Relaxed structures: P63/mmc Pt2Si3(0001) on P21/c MoO2(10-1)

9 cells of Pt2Si3(0001) on 4 of MoO2(10-1), with [2-1-10] along [101]; the film is strained by −4.0% and −4.9% in the plane and +3.8% along its normal. The learned potential PET-MAD placed the film on the substrate, for up to three pairs of terminations. DFT then relaxed up to 6 Å on each side of the interface, with the rest of the substrate held and the rest of the film rigid, and the same atoms of each slab alone.

The interface (40 Mo, 80 O, 36 Pt and 54 Si atoms), relaxed in r2SCAN+rVV10:
210
Lattice="0 11.1374 0 -9.7303 -5.5687 0 0 0 38.4" pbc="T T F"
O -7.228 -1.689 6.832
O -7.228 3.88 6.832
O -2.363 3.88 6.832
O -2.363 9.448 6.832
O -6.726 1.195 7.131
O -1.861 1.195 7.131
O -6.726 6.764 7.131
O -1.861 6.764 7.131
Mo -7.285 -0.331 8.151
Mo -2.42 -0.331 8.151
Mo -7.285 5.237 8.151
Mo -2.42 5.237 8.151
Mo -7.229 -2.923 8.297
Mo -7.229 2.646 8.297
Mo -2.364 2.646 8.297
Mo -2.364 8.215 8.297
O -8.385 -4.403 9.023
O -8.385 1.166 9.023
O -3.52 1.166 9.023
O -3.52 6.735 9.023
O -8.429 -1.586 9.187
O -3.564 -1.586 9.187
O -8.429 3.983 9.187
O -3.564 3.983 9.187
O -5.944 -0.245 9.448
O -1.079 -0.244 9.448
O -5.944 5.324 9.448
O -1.079 5.324 9.448
O -5.864 -2.936 9.573
O -5.864 2.633 9.573
O -0.999 2.633 9.573
O -0.999 8.202 9.573
Mo -9.72 -4.528 10.558
Mo -9.72 1.041 10.558
Mo -4.855 1.041 10.558
Mo -4.855 6.609 10.558
Mo -4.906 -1.433 10.679
Mo -4.906 4.136 10.679
Mo -0.041 4.136 10.679
Mo -0.041 9.704 10.679
O -8.761 -3.008 11.537
O -8.761 2.561 11.537
O -3.896 2.561 11.537
O -3.896 8.13 11.537
O -8.648 -0.145 11.697
O -3.783 -0.145 11.697
O -8.648 5.424 11.697
O -3.783 5.424 11.697
O -6.242 1.197 11.876
O -1.377 1.197 11.876
O -6.242 6.765 11.876
O -1.377 6.765 11.876
O -6.33 -1.52 12.034
O -6.33 4.048 12.034
O -1.464 4.048 12.034
O -1.464 9.617 12.034
Mo -7.336 -3.097 12.937
Mo -7.336 2.472 12.937
Mo -2.471 2.472 12.937
Mo -2.471 8.04 12.937
Mo -7.26 0.005 13.1
Mo -2.395 0.005 13.1
Mo -7.26 5.574 13.1
Mo -2.395 5.574 13.1
O -8.286 -1.574 14.014
O -3.391 -1.578 13.972
O -8.267 3.997 14.005
O -3.39 4 13.966
O -8.36 1.286 14.15
O -3.494 1.286 14.121
O -3.518 6.858 14.122
O -8.382 -4.282 14.175
O -5.942 -2.936 14.301
O -5.907 2.644 14.265
O -1.078 8.222 14.315
O -5.802 -0.087 14.425
O -1.108 2.615 14.375
O -5.82 5.513 14.447
O -0.992 -0.059 14.526
O -0.97 5.49 14.493
Mo -4.81 -1.643 15.326
Mo -4.805 3.927 15.318
Mo -9.714 -1.663 15.391
Mo -9.702 3.945 15.376
Mo -4.866 1.445 15.455
Mo -4.907 7.016 15.483
Mo -0.029 7.041 15.483
Mo -0.08 1.448 15.608
O -8.761 -0.132 16.428
O -3.952 -0.127 16.371
O -3.856 5.458 16.382
O -3.809 2.722 16.527
O -8.762 5.401 16.512
O -3.759 8.267 16.519
O -8.636 2.731 16.568
O -8.679 -2.812 16.654
O -6.225 -1.489 16.689
O -6.23 4.128 16.656
O -6.29 1.347 16.762
O -1.39 9.69 16.824
O -1.374 4.099 16.883
O -1.394 6.923 16.884
O -6.286 6.923 16.979
O -1.498 1.38 17.115
Mo -7.339 -0.166 17.633
Mo -2.517 5.399 17.731
Mo -7.213 2.862 17.774
Mo -7.346 5.321 17.769
Mo -2.45 8.456 17.834
Mo -7.27 -2.615 17.891
Mo -2.6 -0.248 17.898
Mo -2.564 2.978 18.028
O -3.983 4.418 18.842
O -3.942 -1.723 18.899
O -7.592 1.275 18.863
O -3.784 1.334 18.868
O -8.009 -4.267 18.972
O -8.304 -1.206 19.076
O -8.278 3.93 19.1
O -2.265 6.885 19.175
Si -1.387 -0.461 20.097
Si -4.569 4.765 20.383
Si -4.444 -2.129 20.482
Si -4.33 1.264 20.457
Si -1.585 3.212 20.464
Si -7.892 -4.259 20.633
Si -8.152 -0.696 20.675
Si -8.154 3.385 20.694
Si -1.631 6.972 20.767
Pt -5.803 2.992 21.426
Pt -5.601 6.837 21.367
Pt -5.831 -0.419 21.511
Pt -9.094 1.332 21.628
Pt -9.226 -2.603 21.697
Pt -2.214 1.121 21.713
Pt -9.307 5.264 21.682
Pt -2.318 9.105 21.685
Pt -2.647 5.048 21.773
Si -6.899 5.015 22.518
Si -6.885 -2.399 22.565
Si -3.597 2.99 22.585
Si -0.409 4.997 22.859
Si -3.549 7.057 22.865
Si -3.666 -0.438 22.962
Si -6.882 1.345 23.053
Si -0.3 8.807 23.077
Si -0.371 1.367 23.41
Pt -5.756 7.101 24.211
Pt -5.713 -0.453 24.34
Pt -5.792 3.288 24.261
Pt -8.93 -2.283 24.399
Pt -8.989 1.38 24.372
Pt -2.604 1.478 24.415
Pt -8.872 5.061 24.392
Pt -2.444 5.156 24.43
Pt -2.517 8.771 24.389
Si -1.407 -0.452 25.322
Si -4.688 5.177 25.257
Si -7.836 -4.17 25.363
Si -4.668 -2.317 25.376
Si -7.856 -0.443 25.376
Si -4.743 1.446 25.356
Si -7.861 3.205 25.379
Si -1.387 3.281 25.367
Si -1.393 6.975 25.401
Si -8.994 -2.325 26.807
Si -5.751 -0.468 26.807
Si -8.994 1.388 26.807
Si -2.507 1.388 26.807
Si -5.751 3.244 26.807
Si -8.994 5.1 26.807
Si -2.507 5.1 26.807
Si -5.751 6.957 26.807
Si -2.507 8.813 26.807
Pt -7.902 -4.18 27.823
Pt -4.659 -2.323 27.823
Pt -7.902 -0.467 27.823
Pt -1.415 -0.467 27.823
Pt -4.659 1.389 27.823
Pt -7.902 3.245 27.823
Pt -1.415 3.245 27.823
Pt -4.659 5.101 27.823
Pt -1.415 6.958 27.823
Si -6.818 -2.318 29.21
Si -3.574 -0.462 29.21
Si -6.818 1.394 29.21
Si -0.331 1.394 29.21
Si -3.574 3.25 29.21
Si -6.818 5.106 29.21
Si -0.331 5.106 29.21
Si -3.574 6.963 29.21
Si -0.331 8.819 29.21
Pt -7.914 -4.172 30.602
Pt -4.67 -2.315 30.602
Pt -7.914 -0.459 30.602
Pt -1.427 -0.459 30.602
Pt -4.67 1.397 30.602
Pt -7.914 3.253 30.602
Pt -1.427 3.253 30.602
Pt -4.67 5.109 30.602
Pt -1.427 6.966 30.602
Si -9.003 -2.314 31.488
Si -5.76 -0.458 31.488
Si -9.003 1.398 31.488
Si -2.516 1.398 31.488
Si -5.76 3.255 31.488
Si -9.003 5.111 31.488
Si -2.516 5.111 31.488
Si -5.76 6.967 31.488
Si -2.516 8.823 31.488

The strained slab of P63/mmc Pt2Si3(0001) alone (36 Pt and 54 Si atoms), relaxed in r2SCAN+rVV10:
90
Lattice="0 11.1374 0 -9.7303 -5.5687 0 0 0 25.6" pbc="T T F"
Si -1.192 3.118 6.752
Si -4.452 -2.421 7.951
Si -7.687 3.138 8.046
Si -7.759 -4.168 8.097
Si -7.773 -0.695 8.086
Si -1.275 -0.46 8.081
Si -4.288 1.291 8.075
Si -4.299 4.986 8.109
Si -1.273 6.721 8.086
Pt -9.256 -2.437 8.515
Pt -2.038 1.689 8.521
Pt -2.042 4.569 8.498
Pt -5.534 -0.556 8.796
Pt -5.505 3.133 8.843
Pt -8.793 5.018 8.833
Pt -5.531 6.853 8.788
Pt -2.294 8.706 8.802
Pt -8.794 1.269 8.85
Si -6.659 -2.428 10.147
Si -3.405 -0.575 10.183
Si -0.184 1.337 10.211
Si -3.337 3.146 10.173
Si -0.19 4.95 10.186
Si -6.657 4.983 10.222
Si -3.409 6.853 10.176
Si -0.151 8.707 10.244
Si -6.664 1.302 10.263
Pt -8.783 -2.431 11.469
Pt -2.361 1.247 11.455
Pt -2.351 5.019 11.455
Pt -5.6 -0.594 11.559
Pt -8.835 1.275 11.576
Pt -5.577 3.135 11.574
Pt -8.847 5 11.563
Pt -5.603 6.824 11.566
Pt -2.361 8.69 11.564
Si -4.504 -2.445 12.531
Si -7.733 3.142 12.541
Si -1.243 3.132 12.503
Si -7.751 -4.282 12.561
Si -7.745 -0.584 12.566
Si -1.263 -0.568 12.558
Si -4.474 1.27 12.554
Si -4.461 4.984 12.559
Si -1.251 6.83 12.562
Si -8.792 -2.413 13.983
Si -5.549 -0.557 13.983
Si -8.792 1.299 13.983
Si -2.305 1.299 13.983
Si -5.549 3.155 13.983
Si -8.792 5.011 13.983
Si -2.305 5.011 13.983
Si -5.549 6.868 13.983
Si -2.305 8.724 13.983
Pt -7.7 -4.268 14.999
Pt -4.457 -2.412 14.999
Pt -7.7 -0.556 14.999
Pt -1.213 -0.556 14.999
Pt -4.457 1.3 14.999
Pt -7.7 3.156 14.999
Pt -1.213 3.156 14.999
Pt -4.457 5.013 14.999
Pt -1.213 6.869 14.999
Si -6.615 -2.407 16.386
Si -3.372 -0.551 16.386
Si -6.615 1.305 16.386
Si -0.129 1.305 16.386
Si -3.372 3.161 16.386
Si -6.615 5.018 16.386
Si -0.129 5.018 16.386
Si -3.372 6.874 16.386
Si -0.129 8.73 16.386
Pt -7.712 -4.261 17.779
Pt -4.468 -2.404 17.779
Pt -7.712 -0.548 17.779
Pt -1.225 -0.548 17.779
Pt -4.468 1.308 17.779
Pt -7.712 3.164 17.779
Pt -1.225 3.164 17.779
Pt -4.468 5.021 17.779
Pt -1.225 6.877 17.779
Si -8.801 -2.403 18.664
Si -5.557 -0.547 18.664
Si -8.801 1.31 18.664
Si -2.314 1.31 18.664
Si -5.557 3.166 18.664
Si -8.801 5.022 18.664
Si -2.314 5.022 18.664
Si -5.557 6.878 18.664
Si -2.314 8.734 18.664

The interface (40 Mo, 80 O, 36 Pt and 54 Si atoms), relaxed in r2SCAN+rVV10:
210
Lattice="0 11.1374 0 -9.7303 -5.5687 0 0 0 38.4" pbc="T T F"
O -7.228 -1.689 7.016
O -7.228 3.88 7.016
O -2.363 3.88 7.016
O -2.363 9.448 7.016
O -6.726 1.195 7.315
O -1.861 1.195 7.315
O -6.726 6.764 7.315
O -1.861 6.764 7.315
Mo -7.285 -0.331 8.335
Mo -2.42 -0.331 8.335
Mo -7.285 5.237 8.335
Mo -2.42 5.237 8.335
Mo -7.229 -2.923 8.481
Mo -7.229 2.646 8.481
Mo -2.364 2.646 8.481
Mo -2.364 8.215 8.481
O -8.385 -4.403 9.208
O -8.385 1.166 9.208
O -3.52 1.166 9.208
O -3.52 6.735 9.208
O -8.429 -1.586 9.371
O -3.564 -1.586 9.371
O -8.429 3.983 9.371
O -3.564 3.983 9.371
O -5.944 -0.245 9.633
O -1.079 -0.244 9.633
O -5.944 5.324 9.633
O -1.079 5.324 9.633
O -5.864 -2.936 9.757
O -5.864 2.633 9.757
O -0.999 2.633 9.757
O -0.999 8.202 9.757
Mo -9.72 -4.528 10.742
Mo -9.72 1.041 10.742
Mo -4.855 1.041 10.742
Mo -4.855 6.609 10.742
Mo -4.906 -1.433 10.863
Mo -4.906 4.136 10.863
Mo -0.041 4.136 10.863
Mo -0.041 9.704 10.863
O -8.761 -3.008 11.722
O -8.761 2.561 11.722
O -3.896 2.561 11.722
O -3.896 8.13 11.722
O -8.648 -0.145 11.881
O -3.783 -0.145 11.881
O -8.648 5.424 11.881
O -3.783 5.424 11.881
O -6.242 1.197 12.06
O -1.377 1.197 12.06
O -6.242 6.765 12.06
O -1.377 6.765 12.06
O -6.33 -1.52 12.219
O -6.33 4.048 12.219
O -1.464 4.048 12.219
O -1.464 9.617 12.219
Mo -7.336 -3.097 13.121
Mo -7.336 2.472 13.121
Mo -2.471 2.472 13.121
Mo -2.471 8.04 13.121
Mo -7.26 0.005 13.285
Mo -2.395 0.005 13.285
Mo -7.26 5.574 13.285
Mo -2.395 5.574 13.285
O -8.25 -1.578 14.147
O -8.258 3.999 14.148
O -3.403 -1.575 14.196
O -3.432 3.99 14.192
O -8.381 -4.281 14.309
O -8.36 1.282 14.305
O -3.525 1.291 14.348
O -3.5 6.854 14.331
O -5.942 -2.899 14.516
O -5.985 2.606 14.549
O -1.071 2.636 14.474
O -1.045 8.205 14.451
O -0.963 -0.053 14.638
O -0.931 5.484 14.605
O -5.865 -0.078 14.709
O -5.844 5.501 14.679
Mo -9.657 -1.639 15.495
Mo -9.676 3.919 15.492
Mo -4.816 -1.606 15.588
Mo -9.72 1.447 15.646
Mo -4.858 3.879 15.566
Mo -0.054 1.457 15.671
Mo -4.901 7.055 15.67
Mo -4.945 1.434 15.788
O -8.798 -0.132 16.575
O -3.934 -0.124 16.647
O -3.921 5.431 16.58
O -8.735 5.452 16.554
O -8.626 -2.853 16.714
O -8.677 2.733 16.712
O -3.842 2.72 16.807
O -1.371 4.057 16.812
O -3.749 8.284 16.776
O -1.365 9.675 16.857
O -6.246 4.096 17.05
O -1.401 6.909 16.974
O -6.225 -1.42 17.069
O -6.268 6.945 17.074
O -1.398 1.367 17.169
O -6.381 1.376 17.346
Mo -2.471 5.351 17.714
Mo -7.397 5.4 17.887
Mo -7.324 -2.645 18.031
Mo -2.383 -0.276 18.047
Mo -2.319 8.439 17.994
Mo -7.457 -0.215 18.136
Mo -2.335 2.971 18.129
Mo -7.427 2.994 18.222
O -8.706 1.375 19.023
O -8.756 -1.629 19.098
O -3.172 1.333 19.128
O -8.795 4.449 19.056
O -3.499 -1.643 19.227
O -3.47 4.431 19.229
O -2.606 6.695 19.161
O -7.219 6.853 19.322
Si -0.451 3.471 19.918
Si -0.483 10.508 19.865
Si -3.043 5.58 20.421
Si -6.468 -0.418 20.601
Si -9.37 1.413 20.561
Si -6.403 3.273 20.612
Si -3.167 1.426 20.788
Si -3.317 9.015 20.825
Si -6.601 6.946 20.892
Pt -0.814 1.383 21.617
Pt -0.993 5.148 21.635
Pt -0.989 8.847 21.603
Pt -4.332 7.01 21.823
Pt -4.279 3.208 21.948
Pt -7.488 -2.254 21.985
Pt -4.308 -0.337 21.994
Pt -7.463 1.426 22.02
Pt -7.491 5.042 22.028
Si -2.042 3.239 22.746
Si -2.045 -0.396 22.784
Si -5.385 -2.241 22.946
Si -8.642 -0.413 22.944
Si -5.35 5.093 22.9
Si -2.115 7 22.851
Si -8.55 -4.162 22.95
Si -8.674 3.234 22.976
Si -5.383 1.483 23.09
Si -1.077 1.434 24.175
Si -1.127 5.131 24.188
Si -1.139 8.839 24.198
Si -4.351 6.996 24.318
Si -7.633 -2.277 24.419
Si -4.314 -0.419 24.418
Si -7.591 1.417 24.436
Si -4.274 3.314 24.4
Si -7.638 5.125 24.44
Pt -8.747 -4.136 25.436
Pt -5.457 -2.291 25.407
Pt -8.762 -0.426 25.425
Pt -2.152 -0.416 25.362
Pt -8.758 3.27 25.437
Pt -2.131 3.275 25.375
Pt -5.461 5.15 25.396
Pt -2.209 6.98 25.375
Pt -5.422 1.435 25.481
Si -6.505 -0.412 26.776
Si -3.262 1.444 26.776
Si -6.505 3.3 26.776
Si -0.018 3.3 26.776
Si -3.262 5.156 26.776
Si -6.505 7.013 26.776
Si -0.018 7.013 26.776
Si -3.262 8.869 26.776
Si -0.018 10.725 26.776
Pt -8.66 -4.122 28.166
Pt -5.417 -2.266 28.166
Pt -8.66 -0.41 28.166
Pt -2.174 -0.41 28.166
Pt -5.417 1.447 28.166
Pt -8.66 3.303 28.166
Pt -2.174 3.303 28.166
Pt -5.417 5.159 28.166
Pt -2.174 7.015 28.166
Si -7.572 -2.266 29.078
Si -4.329 -0.41 29.078
Si -7.572 1.446 29.078
Si -1.085 1.446 29.078
Si -4.329 3.302 29.078
Si -7.572 5.159 29.078
Si -1.085 5.159 29.078
Si -4.329 7.015 29.078
Si -1.085 8.871 29.078
Si -8.667 -4.127 30.68
Si -5.424 -2.271 30.68
Si -8.667 -0.414 30.68
Si -2.18 -0.414 30.68
Si -5.424 1.442 30.68
Si -8.667 3.298 30.68
Si -2.18 3.298 30.68
Si -5.424 5.154 30.68
Si -2.18 7.01 30.68
Pt -7.576 -2.269 31.456
Pt -4.333 -0.413 31.456
Pt -7.576 1.443 31.456
Pt -1.089 1.443 31.456
Pt -4.333 3.299 31.456
Pt -7.576 5.155 31.456
Pt -1.089 5.155 31.456
Pt -4.333 7.012 31.456
Pt -1.089 8.868 31.456

The strained slab of P63/mmc Pt2Si3(0001) alone (36 Pt and 54 Si atoms), relaxed in r2SCAN+rVV10:
90
Lattice="0 11.1374 0 -9.7303 -5.5687 0 0 0 25.6" pbc="T T F"
Si -9.118 -1.168 6.983
Pt -0.564 2.38 7.675
Si -6.683 -0.36 7.751
Si -0.105 -0.022 7.84
Si -9.598 1.303 7.786
Si -2.824 1.567 7.948
Si -3.231 8.898 7.997
Si -3.198 5.144 8.085
Si -6.516 7.053 8.068
Si -6.454 3.364 8.158
Pt -1.039 8.973 8.845
Pt -4.267 -0.318 8.86
Pt -7.735 -2.27 8.977
Pt -4.24 3.253 9.026
Pt -1.019 5.015 8.995
Pt -7.681 5.229 9.009
Pt -4.319 7.038 8.988
Pt -7.55 1.492 9.129
Si -9.211 -4.05 9.663
Si -1.996 -0.118 9.797
Si -1.901 2.931 9.834
Si -5.507 -2.172 9.864
Si -2.055 6.991 9.867
Si -5.451 5.13 10.002
Si -8.642 -0.381 10.111
Si -5.394 1.43 10.112
Si -8.685 3.327 10.109
Si -7.656 -2.402 11.416
Si -4.301 -0.459 11.369
Si -1.034 1.391 11.408
Si -1.122 5.037 11.439
Si -4.333 6.987 11.44
Si -1.118 8.854 11.364
Si -4.268 3.275 11.468
Si -7.616 5.2 11.454
Si -7.572 1.426 11.561
Pt -5.462 -2.302 12.39
Pt -2.192 -0.477 12.435
Pt -2.168 6.952 12.397
Pt -8.677 -0.482 12.507
Pt -5.397 1.395 12.522
Pt -2.168 3.23 12.525
Pt -8.693 3.282 12.521
Pt -5.431 5.11 12.475
Pt -8.666 -4.172 12.582
Si -6.508 -0.439 13.87
Si -3.265 1.417 13.87
Si -6.508 3.273 13.87
Si -0.021 3.273 13.87
Si -3.265 5.129 13.87
Si -6.508 6.986 13.87
Si -0.021 6.986 13.87
Si -3.265 8.842 13.87
Si -0.021 10.698 13.87
Pt -8.664 -4.149 15.259
Pt -5.42 -2.293 15.259
Pt -8.664 -0.437 15.259
Pt -2.177 -0.437 15.259
Pt -5.42 1.42 15.259
Pt -8.664 3.276 15.259
Pt -2.177 3.276 15.259
Pt -5.42 5.132 15.259
Pt -2.177 6.988 15.259
Si -7.575 -2.293 16.171
Si -4.332 -0.437 16.171
Si -7.575 1.419 16.171
Si -1.088 1.419 16.171
Si -4.332 3.276 16.171
Si -7.575 5.132 16.171
Si -1.088 5.132 16.171
Si -4.332 6.988 16.171
Si -1.088 8.844 16.171
Si -8.67 -4.154 17.773
Si -5.427 -2.298 17.773
Si -8.67 -0.441 17.773
Si -2.183 -0.441 17.773
Si -5.427 1.415 17.773
Si -8.67 3.271 17.773
Si -2.183 3.271 17.773
Si -5.427 5.127 17.773
Si -2.183 6.984 17.773
Pt -7.579 -2.296 18.55
Pt -4.336 -0.44 18.55
Pt -7.579 1.416 18.55
Pt -1.092 1.416 18.55
Pt -4.336 3.272 18.55
Pt -7.579 5.129 18.55
Pt -1.092 5.128 18.55
Pt -4.336 6.985 18.55
Pt -1.092 8.841 18.55

The interface (40 Mo, 80 O, 36 Pt and 54 Si atoms), relaxed in r2SCAN+rVV10:
210
Lattice="0 11.1374 0 -9.7303 -5.5687 0 0 0 38.4" pbc="T T F"
O -7.228 -1.689 6.812
O -7.228 3.88 6.812
O -2.363 3.88 6.812
O -2.363 9.448 6.812
O -6.726 1.195 7.111
O -1.861 1.195 7.111
O -6.726 6.764 7.111
O -1.861 6.764 7.111
Mo -7.285 -0.331 8.131
Mo -2.42 -0.331 8.131
Mo -7.285 5.237 8.131
Mo -2.42 5.237 8.131
Mo -7.229 -2.923 8.277
Mo -7.229 2.646 8.277
Mo -2.364 2.646 8.277
Mo -2.364 8.215 8.277
O -8.385 -4.403 9.003
O -8.385 1.166 9.003
O -3.52 1.166 9.003
O -3.52 6.735 9.003
O -8.429 -1.586 9.167
O -3.564 -1.586 9.167
O -8.429 3.983 9.167
O -3.564 3.983 9.167
O -5.944 -0.245 9.428
O -1.079 -0.244 9.428
O -5.944 5.324 9.428
O -1.079 5.324 9.428
O -5.864 -2.936 9.553
O -5.864 2.633 9.553
O -0.999 2.633 9.553
O -0.999 8.202 9.553
Mo -9.72 -4.528 10.538
Mo -9.72 1.041 10.538
Mo -4.855 1.041 10.538
Mo -4.855 6.609 10.538
Mo -4.906 -1.433 10.659
Mo -4.906 4.136 10.659
Mo -0.041 4.136 10.659
Mo -0.041 9.704 10.659
O -8.761 -3.008 11.517
O -8.761 2.561 11.517
O -3.896 2.561 11.517
O -3.896 8.13 11.517
O -8.648 -0.145 11.677
O -3.783 -0.145 11.677
O -8.648 5.424 11.677
O -3.783 5.424 11.677
O -6.242 1.197 11.856
O -1.377 1.197 11.856
O -6.242 6.765 11.856
O -1.377 6.765 11.856
O -6.33 -1.52 12.014
O -6.33 4.048 12.014
O -1.464 4.048 12.014
O -1.464 9.617 12.014
Mo -7.336 -3.097 12.917
Mo -7.336 2.472 12.917
Mo -2.471 2.472 12.917
Mo -2.471 8.04 12.917
Mo -7.26 0.005 13.08
Mo -2.395 0.005 13.08
Mo -7.26 5.574 13.08
Mo -2.395 5.574 13.08
O -3.406 -1.584 13.943
O -3.419 3.994 13.919
O -8.295 -1.568 13.997
O -8.276 4.001 13.997
O -8.405 -4.282 14.119
O -8.392 1.284 14.132
O -3.518 1.281 14.062
O -3.5 6.856 14.086
O -5.92 -2.924 14.336
O -5.923 2.642 14.311
O -1.144 2.646 14.338
O -1.118 8.197 14.316
O -5.822 -0.092 14.482
O -1.013 -0.083 14.472
O -5.821 5.498 14.479
O -1.025 5.483 14.488
Mo -4.744 -1.639 15.346
Mo -4.758 3.932 15.326
Mo -4.799 1.449 15.44
Mo -0.048 3.914 15.385
Mo -0.043 9.469 15.37
Mo -0.118 1.448 15.494
Mo -4.779 7.02 15.458
Mo -0.13 7.008 15.519
O -3.8 -0.15 16.329
O -3.624 2.735 16.412
O -3.822 5.443 16.36
O -8.768 5.457 16.428
O -8.677 -2.876 16.536
O -8.758 -0.111 16.455
O -8.693 2.692 16.578
O -3.691 8.302 16.554
O -6.138 4.054 16.837
O -1.341 9.66 16.803
O -6.101 -1.512 16.918
O -6.136 1.287 16.904
O -1.337 4.091 16.9
O -6.099 6.868 16.949
O -1.396 1.355 16.986
O -1.433 6.939 16.964
Mo -7.323 -0.14 17.625
Mo -7.324 5.475 17.584
Mo -7.284 -2.886 17.698
Mo -7.264 2.691 17.702
Mo -2.485 -0.172 17.915
Mo -2.523 2.865 18.002
Mo -2.54 5.306 17.96
Mo -2.44 8.482 18.008
O -3.522 1.312 18.675
O -3.885 3.963 18.829
O -3.383 6.891 18.912
O -7.617 -4.31 18.973
O -7.607 -1.517 19.027
O -3.618 -1.384 18.995
O -7.511 1.233 18.991
O -7.464 4.148 18.982
Si -0.721 6.184 19.706
Si -0.621 10.431 19.801
Pt -1.357 1.267 20.644
Pt -1.415 4.224 20.591
Pt -0.542 8.286 20.558
Pt -4.251 2.941 20.93
Pt -7.388 -2.69 21.035
Pt -4.397 -1.206 21.016
Pt -4.397 6.869 20.973
Pt -7.898 1.122 21.113
Pt -7.944 4.532 21.081
Si -2.676 8.381 21.557
Si -9.631 -2.766 21.686
Si -3.425 0.825 21.656
Si -3.329 4.951 21.708
Si -6.577 6.329 21.712
Si -6.527 -0.634 21.794
Si -6.477 2.847 21.753
Si -0.582 8.35 22.867
Si -1.099 0.863 23.006
Si -1.054 4.7 22.986
Si -7.557 -2.752 23.341
Si -4.295 -1.088 23.348
Si -4.333 2.85 23.291
Si -4.327 6.748 23.32
Si -7.845 0.982 23.388
Si -7.87 4.692 23.351
Pt -2.742 8.368 24.07
Pt -3.257 0.92 24.172
Pt -6.544 2.847 24.227
Pt -0.065 2.774 24.162
Pt -3.216 4.765 24.171
Pt -6.501 6.489 24.243
Pt -6.492 -0.851 24.256
Pt -0.276 6.514 24.294
Pt -0.279 10.186 24.291
Si -8.76 -4.648 25.524
Si -8.762 -0.894 25.526
Si -2.232 2.828 25.499
Si -5.495 -2.749 25.637
Si -5.483 0.993 25.623
Si -8.755 2.803 25.572
Si -5.469 4.659 25.624
Si -2.302 -0.895 25.749
Si -2.29 6.533 25.786
Pt -6.619 -0.898 26.959
Pt -3.375 0.959 26.959
Pt -6.619 2.815 26.959
Pt -0.132 2.815 26.959
Pt -3.375 4.671 26.959
Pt -6.619 6.527 26.959
Pt -0.132 6.527 26.959
Pt -3.375 8.384 26.959
Pt -0.132 10.24 26.959
Si -7.71 -2.753 28.023
Si -4.466 -0.896 28.023
Si -7.71 0.96 28.023
Si -1.223 0.96 28.023
Si -4.466 2.816 28.023
Si -7.71 4.672 28.023
Si -1.223 4.672 28.023
Si -4.466 6.529 28.023
Si -1.223 8.385 28.023
Si -6.623 -0.888 29.41
Si -3.379 0.969 29.41
Si -6.623 2.825 29.41
Si -0.136 2.825 29.41
Si -3.379 4.681 29.41
Si -6.623 6.537 29.41
Si -0.136 6.537 29.41
Si -3.379 8.394 29.41
Si -0.136 10.25 29.41
Pt -7.715 -2.745 30.525
Pt -4.472 -0.888 30.525
Pt -7.715 0.968 30.525
Pt -1.228 0.968 30.525
Pt -4.472 2.824 30.525
Pt -7.715 4.68 30.525
Pt -1.228 4.68 30.525
Pt -4.472 6.537 30.525
Pt -1.228 8.393 30.525
Si -8.809 -4.599 31.535
Si -5.565 -2.743 31.535
Si -8.809 -0.887 31.535
Si -2.322 -0.887 31.535
Si -5.565 0.969 31.535
Si -8.809 2.826 31.535
Si -2.322 2.825 31.535
Si -5.565 4.682 31.535
Si -2.322 6.538 31.535

The strained slab of P63/mmc Pt2Si3(0001) alone (36 Pt and 54 Si atoms), relaxed in r2SCAN+rVV10:
90
Lattice="0 11.1374 0 -9.7303 -5.5687 0 0 0 25.6" pbc="T T F"
Si -3.529 5.414 7.213
Si -0.264 6.425 7.231
Si -2.781 8.726 7.228
Si -9.22 -2.477 7.49
Pt -1.378 4.472 7.53
Pt -0.551 8.693 7.636
Pt -4.63 7.335 7.65
Pt -7.013 -2.434 7.922
Pt -4.607 -1.084 7.972
Pt -7.925 1.753 7.977
Pt -1.389 1.779 8.013
Pt -3.746 3.181 7.966
Pt -7.871 4.498 8.053
Si -0.293 10.927 8.437
Si -6.737 -0.164 8.506
Si -3.523 0.873 8.534
Si -6.012 3.093 8.456
Si -6.694 6.439 8.478
Si -1.152 4.847 9.834
Si -4.372 6.853 9.919
Si -1.091 8.638 9.898
Si -7.662 -2.399 10.199
Si -4.286 -0.897 10.274
Si -7.947 1.289 10.271
Si -1.2 1.372 10.304
Si -4.185 3.328 10.262
Si -7.657 4.833 10.337
Pt -6.519 -0.473 11.094
Pt -3.443 1.203 11.115
Pt -6.424 2.973 11.1
Pt -0.398 6.724 11.121
Pt -6.533 6.784 11.071
Pt -0.148 10.517 11.105
Pt -0.069 3.204 11.219
Pt -3.138 5.222 11.151
Pt -3.1 8.416 11.151
Si -5.422 -2.461 12.329
Si -8.726 3.063 12.389
Si -2.258 3.13 12.429
Si -5.406 4.957 12.423
Si -8.699 -4.317 12.507
Si -2.259 -0.639 12.458
Si -8.69 -0.537 12.462
Si -5.455 1.244 12.725
Si -2.207 6.818 12.845
Pt -6.542 -0.6 13.888
Pt -3.299 1.256 13.888
Pt -6.542 3.112 13.888
Pt -0.055 3.112 13.888
Pt -3.299 4.968 13.888
Pt -6.542 6.824 13.888
Pt -0.055 6.824 13.888
Pt -3.299 8.681 13.888
Pt -0.055 10.537 13.888
Si -7.633 -2.455 14.952
Si -4.39 -0.599 14.952
Si -7.633 1.257 14.952
Si -1.147 1.257 14.952
Si -4.39 3.113 14.952
Si -7.633 4.97 14.952
Si -1.147 4.97 14.952
Si -4.39 6.826 14.952
Si -1.147 8.682 14.952
Si -6.546 -0.59 16.338
Si -3.303 1.266 16.338
Si -6.546 3.122 16.338
Si -0.059 3.122 16.338
Si -3.303 4.978 16.338
Si -6.546 6.834 16.338
Si -0.059 6.835 16.338
Si -3.303 8.691 16.338
Si -0.059 10.547 16.338
Pt -7.639 -2.447 17.454
Pt -4.395 -0.591 17.454
Pt -7.639 1.265 17.454
Pt -1.152 1.265 17.454
Pt -4.395 3.121 17.454
Pt -7.639 4.978 17.454
Pt -1.152 4.978 17.454
Pt -4.395 6.834 17.454
Pt -1.152 8.69 17.454
Si -8.732 -4.302 18.464
Si -5.489 -2.446 18.464
Si -8.732 -0.59 18.464
Si -2.245 -0.59 18.464
Si -5.489 1.267 18.464
Si -8.732 3.123 18.464
Si -2.245 3.123 18.464
Si -5.489 4.979 18.464
Si -2.245 6.835 18.464
